Relaxed structures from a DFT study of CCHC(CHC)CHC adsorbed on Ni(111)

They can include metastable forms and reference structures, such as a clean host or a free molecule. Learned potentials proposed many of the starting structures, and made any amorphous part.

A slab (C7H3Ni64, net moment 36.5 μB), relaxed in rev-vdW-DF2 with the first 32 atoms held:
74
Lattice="9.8909 0 0 -4.9455 8.5658 0 0 0 22.5" pbc="T T F"
Ni 0 0 6
Ni 2.473 0 6
Ni 4.946 0 6
Ni 7.418 0 6
Ni -1.236 2.141 6
Ni 1.236 2.141 6
Ni 3.709 2.141 6
Ni 6.182 2.141 6
Ni -2.473 4.283 6
Ni 0 4.283 6
Ni 2.473 4.283 6
Ni 4.946 4.283 6
Ni -3.709 6.424 6
Ni -1.236 6.424 6
Ni 1.236 6.424 6
Ni 3.709 6.424 6
Ni 0 1.428 8.019
Ni 2.473 1.428 8.019
Ni 4.946 1.428 8.019
Ni 7.418 1.428 8.019
Ni -1.236 3.569 8.019
Ni 1.236 3.569 8.019
Ni 3.709 3.569 8.019
Ni 6.182 3.569 8.019
Ni -2.473 5.71 8.019
Ni 0 5.71 8.019
Ni 2.473 5.71 8.019
Ni 4.946 5.71 8.019
Ni -3.709 7.852 8.019
Ni -1.236 7.852 8.019
Ni 1.236 7.852 8.019
Ni 3.709 7.852 8.019
Ni 1.247 0.709 10.029
Ni 3.724 0.729 10.021
Ni 6.192 0.726 10.018
Ni 8.668 0.716 10.016
Ni 7.422 2.844 10.031
Ni -1.231 4.984 10.019
Ni 1.248 4.99 10.031
Ni 3.716 4.982 10.043
Ni 6.179 4.978 10.036
Ni -2.47 7.126 10.013
Ni 0.013 7.141 10.018
Ni 2.498 7.133 10.035
Ni 4.957 7.127 10.024
Ni 0.021 2.842 10.05
Ni 2.471 2.84 10.075
Ni 4.933 2.865 10.09
Ni 6.175 2.159 12.035
Ni -2.441 4.257 12.013
Ni 0.013 4.319 12.025
Ni 2.454 4.3 12.036
Ni -1.166 6.397 11.996
Ni 1.253 6.43 12.026
Ni -2.38 8.494 11.997
Ni 4.917 8.511 12.033
Ni 0.062 8.562 12.008
Ni 2.448 8.564 11.999
Ni 8.616 2.191 12.091
Ni -3.607 6.385 12.052
Ni 3.688 6.397 12.111
Ni 3.724 2.151 12.205
Ni 4.939 4.292 12.233
Ni 1.231 2.167 12.263
C 2.509 1.308 13.322
C -0.142 1.431 13.28
C 4.968 5.823 13.315
C 2.348 0.091 14.026
C 9.726 0.233 14.031
C 5.907 6.517 14.119
C -3.914 7.992 14.08
H 3.876 8.428 14.525
H -1.777 8.192 14.585
H -3.263 5.976 14.743

A slab (C7H3Ni64, net moment 35.2 μB), relaxed in rev-vdW-DF2 with the first 32 atoms held:
74
Lattice="9.8909 0 0 -4.9455 8.5658 0 0 0 22.5" pbc="T T F"
Ni 0 0 6
Ni 2.473 0 6
Ni 4.946 0 6
Ni 7.418 0 6
Ni -1.236 2.141 6
Ni 1.236 2.141 6
Ni 3.709 2.141 6
Ni 6.182 2.141 6
Ni -2.473 4.283 6
Ni 0 4.283 6
Ni 2.473 4.283 6
Ni 4.946 4.283 6
Ni -3.709 6.424 6
Ni -1.236 6.424 6
Ni 1.236 6.424 6
Ni 3.709 6.424 6
Ni 0 1.428 8.019
Ni 2.473 1.428 8.019
Ni 4.946 1.428 8.019
Ni 7.418 1.428 8.019
Ni -1.236 3.569 8.019
Ni 1.236 3.569 8.019
Ni 3.709 3.569 8.019
Ni 6.182 3.569 8.019
Ni -2.473 5.71 8.019
Ni 0 5.71 8.019
Ni 2.473 5.71 8.019
Ni 4.946 5.71 8.019
Ni -3.709 7.852 8.019
Ni -1.236 7.852 8.019
Ni 1.236 7.852 8.019
Ni 3.709 7.852 8.019
Ni 1.231 0.711 10.027
Ni 3.71 0.71 10.021
Ni 6.196 0.72 10.025
Ni 8.644 0.708 10.047
Ni 4.943 2.84 10.039
Ni 2.471 2.851 10.035
Ni 7.434 2.868 10.048
Ni -1.223 4.981 10.025
Ni 1.24 5.007 10.039
Ni 3.717 4.992 10.031
Ni 6.192 4.985 10.034
Ni -2.463 7.129 10.019
Ni 0.011 7.139 10.019
Ni 2.486 7.141 10.035
Ni 4.968 7.13 10.04
Ni 0.018 2.836 10.05
Ni 4.946 0.084 12.024
Ni -1.226 2.135 12.039
Ni 6.211 2.189 12.017
Ni 0.049 4.234 12.015
Ni 2.485 4.303 12.027
Ni 4.933 4.263 12.03
Ni -1.135 6.386 12.023
Ni 3.746 6.403 12.03
Ni -2.53 8.498 12.027
Ni 4.902 8.549 12.014
Ni 3.708 2.185 12.113
Ni 1.299 6.4 12.115
Ni 6.158 6.381 12.113
Ni 1.248 2.143 12.182
Ni -2.467 4.272 12.18
Ni 2.494 8.557 12.18
C 2.543 1.372 13.273
C -2.443 5.776 13.271
C 1.185 7.818 13.272
C -1.425 6.391 14.047
C -1.219 7.845 14.026
C 0.143 8.391 14.049
C 2.571 0.184 14.051
H 5.266 0.727 14.644
H -0.734 5.787 14.646
H -3.241 8.452 14.651

A slab (C7H3Ni64, net moment 36.3 μB), relaxed in rev-vdW-DF2 with the first 32 atoms held:
74
Lattice="9.8909 0 0 -4.9455 8.5658 0 0 0 22.5" pbc="T T F"
Ni 0 0 6
Ni 2.473 0 6
Ni 4.946 0 6
Ni 7.418 0 6
Ni -1.236 2.141 6
Ni 1.236 2.141 6
Ni 3.709 2.141 6
Ni 6.182 2.141 6
Ni -2.473 4.283 6
Ni 0 4.283 6
Ni 2.473 4.283 6
Ni 4.946 4.283 6
Ni -3.709 6.424 6
Ni -1.236 6.424 6
Ni 1.236 6.424 6
Ni 3.709 6.424 6
Ni 0 1.428 8.019
Ni 2.473 1.428 8.019
Ni 4.946 1.428 8.019
Ni 7.418 1.428 8.019
Ni -1.236 3.569 8.019
Ni 1.236 3.569 8.019
Ni 3.709 3.569 8.019
Ni 6.182 3.569 8.019
Ni -2.473 5.71 8.019
Ni 0 5.71 8.019
Ni 2.473 5.71 8.019
Ni 4.946 5.71 8.019
Ni -3.709 7.852 8.019
Ni -1.236 7.852 8.019
Ni 1.236 7.852 8.019
Ni 3.709 7.852 8.019
Ni 1.246 0.708 10.015
Ni 3.726 0.721 10.04
Ni 6.187 0.708 10.019
Ni 8.657 0.692 10.014
Ni 0.01 2.847 10.003
Ni 7.426 2.851 10.021
Ni -1.233 4.99 10.023
Ni 1.251 5.006 10.039
Ni 6.183 4.997 10.032
Ni -2.478 7.13 10.024
Ni 0.007 7.133 10.025
Ni 4.943 7.122 10.028
Ni 2.485 2.878 10.055
Ni 4.955 2.876 10.056
Ni 3.714 4.986 10.082
Ni 2.46 7.116 10.062
Ni 2.467 0.03 12.001
Ni 7.462 0.019 12.022
Ni 1.267 2.095 12.007
Ni 6.193 2.108 12.016
Ni 8.677 2.077 11.991
Ni 3.723 2.172 12.046
Ni -0.007 4.179 11.997
Ni -1.283 6.413 12.024
Ni 3.73 6.455 12.029
Ni -4.929 8.562 12.022
Ni 4.968 0.075 12.09
Ni 7.432 4.183 12.053
Ni 6.164 6.444 12.111
Ni 2.496 4.282 12.216
Ni 4.957 4.294 12.239
Ni 1.27 6.455 12.269
C 1.152 4.92 13.323
C 6.297 5.049 13.312
C -0.071 7.276 13.269
C 0.017 4.455 14.03
C -1.12 6.702 14.026
C -2.525 4.587 14.122
C -1.214 5.263 14.087
H -1.898 7.302 14.509
H 0.024 3.51 14.585
H 7.254 3.691 14.745

A slab (C7H3Ni64, net moment 35.2 μB), relaxed in rev-vdW-DF2 with the first 32 atoms held:
74
Lattice="9.8909 0 0 -4.9455 8.5658 0 0 0 22.5" pbc="T T F"
Ni 0 0 6
Ni 2.473 0 6
Ni 4.946 0 6
Ni 7.418 0 6
Ni -1.236 2.141 6
Ni 1.236 2.141 6
Ni 3.709 2.141 6
Ni 6.182 2.141 6
Ni -2.473 4.283 6
Ni 0 4.283 6
Ni 2.473 4.283 6
Ni 4.946 4.283 6
Ni -3.709 6.424 6
Ni -1.236 6.424 6
Ni 1.236 6.424 6
Ni 3.709 6.424 6
Ni 0 1.428 8.019
Ni 2.473 1.428 8.019
Ni 4.946 1.428 8.019
Ni 7.418 1.428 8.019
Ni -1.236 3.569 8.019
Ni 1.236 3.569 8.019
Ni 3.709 3.569 8.019
Ni 6.182 3.569 8.019
Ni -2.473 5.71 8.019
Ni 0 5.71 8.019
Ni 2.473 5.71 8.019
Ni 4.946 5.71 8.019
Ni -3.709 7.852 8.019
Ni -1.236 7.852 8.019
Ni 1.236 7.852 8.019
Ni 3.709 7.852 8.019
Ni 3.72 0.724 10.035
Ni 6.191 0.709 10.028
Ni 8.671 0.7 10.036
Ni 7.42 2.832 10.029
Ni 4.954 2.854 10.018
Ni -1.234 4.992 10.019
Ni 1.227 4.989 10.035
Ni 3.701 5.008 10.028
Ni 6.188 4.993 10.018
Ni -2.446 7.138 10.028
Ni 0.006 7.137 10.026
Ni 2.476 7.132 10.027
Ni 4.952 7.132 10.018
Ni 1.233 0.703 10.056
Ni 2.49 2.844 10.057
Ni 0.009 2.863 10.057
Ni 2.525 0.034 12.018
Ni 7.407 0.001 12.021
Ni 8.684 2.079 12.016
Ni 7.414 4.187 12.022
Ni 2.429 4.287 12.015
Ni 4.887 4.334 12.017
Ni 1.265 6.431 12.02
Ni -3.614 6.451 12.016
Ni 0.017 8.535 12.023
Ni 1.25 2.133 12.052
Ni 6.189 2.087 12.114
Ni -1.182 6.435 12.115
Ni 3.681 6.443 12.114
Ni 0.009 0 12.182
Ni 3.718 2.128 12.183
Ni 0.02 4.275 12.186
C 5.016 2.902 13.266
C -1.3 5.014 13.269
C 4.971 7.054 13.266
C 5.038 4.088 14.049
C 6.193 4.991 14.039
C 5.987 6.441 14.049
C -2.338 4.443 14.053
H 7.732 3.538 14.644
H 4.164 4.385 14.64
H -3.209 7.051 14.637
